Relaxed structures: P21/c HfO2(11-1) on I-42d AgInTe2(001)

2 cells of HfO2(11-1) on 2 of AgInTe2(001), with [101] along [100]; the film is strained by +0.2% and −3.4% in the plane and +1.5% along its normal. The learned potential PET-MAD placed the film on the substrate, for up to three pairs of terminations. DFT then relaxed up to 6 Å on each side of the interface, with the rest of the substrate held and the rest of the film rigid, and the same atoms of each slab alone.

The interface (14 Ag, 48 Hf, 14 In, 96 O and 28 Te atoms), relaxed in r2SCAN+rVV10:
200
Lattice="6.4964 0 0 0 12.9928 0 0 0 56" pbc="T T F"
Te 4.595 5.431 7.111
Te 4.595 11.927 7.111
Ag 4.149 3.596 8.975
Ag 4.149 10.092 8.975
In 5.988 6.089 9.272
In 5.988 12.585 9.272
Te 1.646 4.731 10.416
Te 1.646 11.228 10.416
Te 4.761 1.645 10.734
Te 4.761 8.142 10.734
In 0.046 3.262 12.204
Ag 3.062 6.338 12.173
In 0.046 9.759 12.204
Ag 3.062 12.835 12.173
Te 1.624 1.596 13.768
Te 4.872 4.9 13.768
Te 1.624 8.093 13.768
Te 4.872 11.396 13.768
Ag 0 0 15.355
In 3.248 3.248 15.355
Ag 0 6.496 15.355
In 3.248 9.745 15.355
Te 4.9 1.624 16.941
Te 1.596 4.872 16.941
Te 4.9 8.12 16.941
Te 1.596 11.369 16.941
In 3.248 0 18.527
Ag 0 3.248 18.527
In 3.248 6.496 18.527
Ag 0 9.745 18.527
Te 1.624 1.652 20.114
Te 4.872 4.845 20.114
Te 1.624 8.148 20.114
Te 4.872 11.341 20.114
In 0 0 21.7
Ag 3.248 3.248 21.7
In 0 6.496 21.7
Ag 3.248 9.745 21.7
Te 4.845 1.624 23.286
Te 1.652 4.872 23.286
Te 4.845 8.12 23.286
Te 1.652 11.369 23.286
In 6.317 9.987 24.841
In 0.104 3.126 24.881
Ag 3.437 6.484 24.956
Ag 3.383 12.933 24.999
Te 1.472 8.072 26.208
Te 4.319 4.225 26.261
Te 1.528 1.453 26.61
Ag 6.011 6.259 26.58
Te 4.473 10.935 26.599
Ag 6.38 12.477 27.619
In 2.735 3.301 28.411
In 1.553 8.877 28.853
Te 0.902 5.39 28.953
Te 2.084 11.573 29.027
O 3.124 2.38 30.306
O 0.098 8.839 30.395
O 2.818 8.121 30.684
O 6.064 1.48 30.834
O 4.839 11.064 31.047
O 4.962 6.853 31.309
Hf 4.766 8.947 31.304
Hf 1.409 2.385 31.443
O 4.396 4.436 31.533
O 1.71 0.358 31.578
O 1.714 4.488 31.58
Hf 3.048 6.038 31.566
Hf 6.287 12.496 31.619
Hf 6.277 5.314 31.799
Hf 2.978 11.783 31.832
Hf 4.538 2.394 31.913
Hf 1.343 8.915 32.073
O 1.045 10.922 32.094
O 4.375 0.248 32.345
O 1.152 6.824 32.349
O 6.338 3.298 32.61
O 3.235 9.774 32.614
O 2.685 2.401 32.977
O 5.877 8.906 32.95
O 3.303 6.379 33.556
O 0.005 12.915 33.608
O 5.972 5.595 33.922
O 2.735 12.081 33.993
O 4.783 2.157 34.208
O 1.544 8.659 34.228
Hf 4.612 0.02 34.507
Hf 1.379 6.483 34.492
O 1.623 4.455 34.625
O 4.887 10.954 34.605
Hf 6.223 3.572 34.779
Hf 2.99 10.084 34.793
Hf 2.881 2.884 34.961
Hf 6.122 9.389 34.952
O 0.978 2.013 35.129
O 4.231 8.505 35.149
Hf 4.508 6.484 35.225
Hf 1.248 12.978 35.228
O 4.317 4.331 35.519
O 1.064 10.819 35.531
O 3.142 0.895 35.774
O 6.4 7.367 35.751
O 5.846 0.059 36.13
O 2.598 6.555 36.13
O 6.454 4.01 36.791
O 3.205 10.506 36.791
O 2.648 3.176 37.16
O 5.897 9.672 37.16
O 4.732 6.254 37.391
O 1.484 12.751 37.391
Hf 4.542 4.093 37.688
Hf 1.294 10.589 37.688
O 4.807 2.059 37.795
O 1.559 8.555 37.795
Hf 2.915 1.194 37.973
Hf 6.163 7.69 37.973
Hf 6.056 0.483 38.13
Hf 2.808 6.979 38.13
O 0.914 6.115 38.311
O 4.162 12.611 38.311
Hf 1.181 4.082 38.415
Hf 4.429 10.579 38.415
O 0.99 1.92 38.711
O 4.238 8.417 38.711
O 3.073 4.995 38.942
O 6.321 11.492 38.942
O 5.764 4.162 39.314
O 2.516 10.658 39.314
O 3.123 1.617 39.975
O 6.371 8.113 39.975
O 5.815 0.783 40.344
O 2.567 7.279 40.344
O 1.402 3.861 40.575
O 4.65 10.357 40.575
Hf 1.212 1.7 40.872
Hf 4.46 8.196 40.872
O 4.725 6.162 40.979
O 1.477 12.658 40.979
Hf 2.833 5.297 41.157
Hf 6.081 11.793 41.157
Hf 5.974 4.586 41.314
Hf 2.726 11.082 41.314
O 4.08 3.721 41.495
O 0.832 10.218 41.495
Hf 4.347 1.689 41.599
Hf 1.099 8.186 41.599
O 0.907 6.024 41.895
O 4.156 12.52 41.895
O 6.239 2.602 42.126
O 2.991 9.098 42.126
O 2.434 1.768 42.498
O 5.682 8.265 42.498
O 3.041 5.72 43.159
O 6.289 12.216 43.159
O 5.733 4.886 43.528
O 2.484 11.382 43.528
O 4.571 1.451 43.764
O 1.323 7.947 43.764
Hf 1.135 5.794 44.044
Hf 4.383 12.29 44.044
O 1.408 3.773 44.16
O 4.656 10.269 44.16
Hf 6.01 2.883 44.349
Hf 2.762 9.38 44.349
Hf 2.661 2.211 44.524
Hf 5.909 8.707 44.524
O 0.77 1.309 44.681
O 4.018 7.805 44.681
Hf 4.263 5.754 44.783
Hf 1.014 12.25 44.783
O 4.111 3.612 45.089
O 0.863 10.108 45.089
O 2.923 0.175 45.329
O 6.171 6.671 45.329
O 2.341 5.913 45.72
O 5.589 12.41 45.72
O 6.264 3.295 46.352
O 3.015 9.792 46.352
O 2.461 2.431 46.681
O 5.709 8.927 46.681
O 4.51 5.493 46.901
O 1.261 11.989 46.901
Hf 2.656 0.458 47.398
Hf 4.354 3.379 47.398
Hf 5.904 6.954 47.398
Hf 1.106 9.876 47.398
O 4.544 1.331 47.648
O 1.296 7.828 47.648
Hf 2.614 6.228 47.693
Hf 5.863 12.724 47.693
Hf 0.895 3.347 47.995
O 0.669 5.473 48.01
Hf 4.143 9.844 47.995
O 3.917 11.97 48.01
O 0.925 1.123 48.346
O 4.173 7.619 48.346
O 2.792 4.288 48.453
O 6.04 10.784 48.453
O 5.655 3.432 48.884
O 2.407 9.929 48.884

The strained slab of P21/c HfO2(11-1) alone (48 Hf and 96 O atoms), relaxed in r2SCAN+rVV10:
144
Lattice="6.4964 0 0 0 12.9928 0 0 0 32" pbc="T T F"
O 3.223 2.362 6.776
O 6.47 8.857 6.776
O 6.081 1.489 7.196
O 2.832 7.985 7.196
O 1.459 4.645 7.317
O 4.707 11.141 7.317
O 1.709 0.296 7.632
O 4.958 6.792 7.631
Hf 1.478 2.429 7.662
Hf 4.726 8.925 7.662
Hf 3.016 6.042 7.955
Hf 6.264 12.539 7.955
O 4.326 4.445 8.051
O 1.078 10.942 8.05
Hf 4.516 2.392 8.25
Hf 1.268 8.888 8.25
Hf 6.217 5.322 8.253
Hf 2.969 11.818 8.253
O 4.372 0.276 8.747
O 1.124 6.772 8.747
O 6.421 3.338 8.969
O 3.173 9.834 8.969
O 2.608 2.443 9.307
O 5.856 8.94 9.307
O 3.293 6.378 9.928
O 0.044 12.874 9.928
O 5.957 5.604 10.317
O 2.709 12.1 10.317
O 4.766 2.165 10.568
O 1.518 8.662 10.568
Hf 4.614 0.024 10.868
Hf 1.366 6.52 10.867
O 1.619 4.47 10.95
O 4.867 10.966 10.95
Hf 6.218 3.563 11.122
Hf 2.969 10.059 11.122
Hf 2.868 2.897 11.298
Hf 6.116 9.394 11.298
O 0.97 2.011 11.503
O 4.218 8.508 11.503
Hf 4.495 6.486 11.596
Hf 1.247 12.982 11.596
O 4.308 4.33 11.876
O 1.059 10.827 11.876
O 3.136 0.884 12.118
O 6.384 7.38 12.118
O 5.842 0.06 12.485
O 2.594 6.556 12.485
O 6.449 4.011 13.146
O 3.201 10.507 13.146
O 2.644 3.177 13.515
O 5.892 9.674 13.515
O 4.728 6.255 13.746
O 1.479 12.752 13.746
Hf 4.537 4.094 14.043
Hf 1.289 10.591 14.043
O 4.803 2.06 14.15
O 1.554 8.556 14.15
Hf 2.91 1.195 14.328
Hf 6.159 7.691 14.328
Hf 6.051 0.484 14.485
Hf 2.803 6.98 14.485
O 0.91 6.116 14.666
O 4.158 12.612 14.666
Hf 1.176 4.084 14.77
Hf 4.425 10.58 14.77
O 0.985 1.921 15.066
O 4.234 8.418 15.066
O 3.069 4.996 15.297
O 6.317 11.493 15.297
O 5.76 4.163 15.669
O 2.512 10.659 15.669
O 3.119 1.618 16.329
O 6.367 8.114 16.329
O 5.81 0.784 16.699
O 2.562 7.28 16.699
O 1.397 3.862 16.93
O 4.646 10.359 16.93
Hf 1.207 1.701 17.227
Hf 4.455 8.197 17.227
O 4.721 6.163 17.334
O 1.472 12.659 17.334
Hf 2.828 5.298 17.512
Hf 6.077 11.794 17.512
Hf 5.97 4.587 17.669
Hf 2.721 11.083 17.669
O 4.076 3.722 17.85
O 0.828 10.219 17.85
Hf 4.342 1.69 17.953
Hf 1.094 8.187 17.953
O 0.903 6.025 18.25
O 4.151 12.521 18.25
O 6.235 2.603 18.481
O 2.987 9.099 18.481
O 2.43 1.769 18.853
O 5.678 8.266 18.853
O 3.037 5.721 19.514
O 6.285 12.217 19.514
O 5.728 4.887 19.883
O 2.48 11.383 19.883
O 4.567 1.452 20.119
O 1.319 7.949 20.119
Hf 1.131 5.795 20.399
Hf 4.379 12.291 20.399
O 1.404 3.774 20.515
O 4.652 10.27 20.515
Hf 6.006 2.884 20.704
Hf 2.758 9.381 20.704
Hf 2.657 2.212 20.879
Hf 5.905 8.709 20.879
O 0.765 1.31 21.036
O 4.014 7.806 21.036
Hf 4.258 5.755 21.138
Hf 1.01 12.251 21.138
O 4.107 3.613 21.444
O 0.859 10.109 21.444
O 2.919 0.176 21.684
O 6.167 6.672 21.684
O 2.336 5.915 22.074
O 5.585 12.411 22.074
O 6.259 3.296 22.707
O 3.011 9.793 22.707
O 2.456 2.432 23.036
O 5.705 8.928 23.036
O 4.505 5.494 23.256
O 1.257 11.991 23.256
Hf 2.652 0.459 23.753
Hf 4.35 3.38 23.753
Hf 5.9 6.955 23.753
Hf 1.102 9.877 23.753
O 4.54 1.333 24.003
Hf 2.61 6.229 24.048
O 1.291 7.829 24.003
Hf 5.858 12.725 24.048
Hf 0.89 3.349 24.35
O 0.665 5.474 24.364
Hf 4.138 9.845 24.35
O 3.913 11.971 24.364
O 0.92 1.124 24.701
O 4.168 7.62 24.701
O 2.787 4.289 24.808
O 6.036 10.785 24.808
O 5.651 3.433 25.239
O 2.402 9.93 25.239
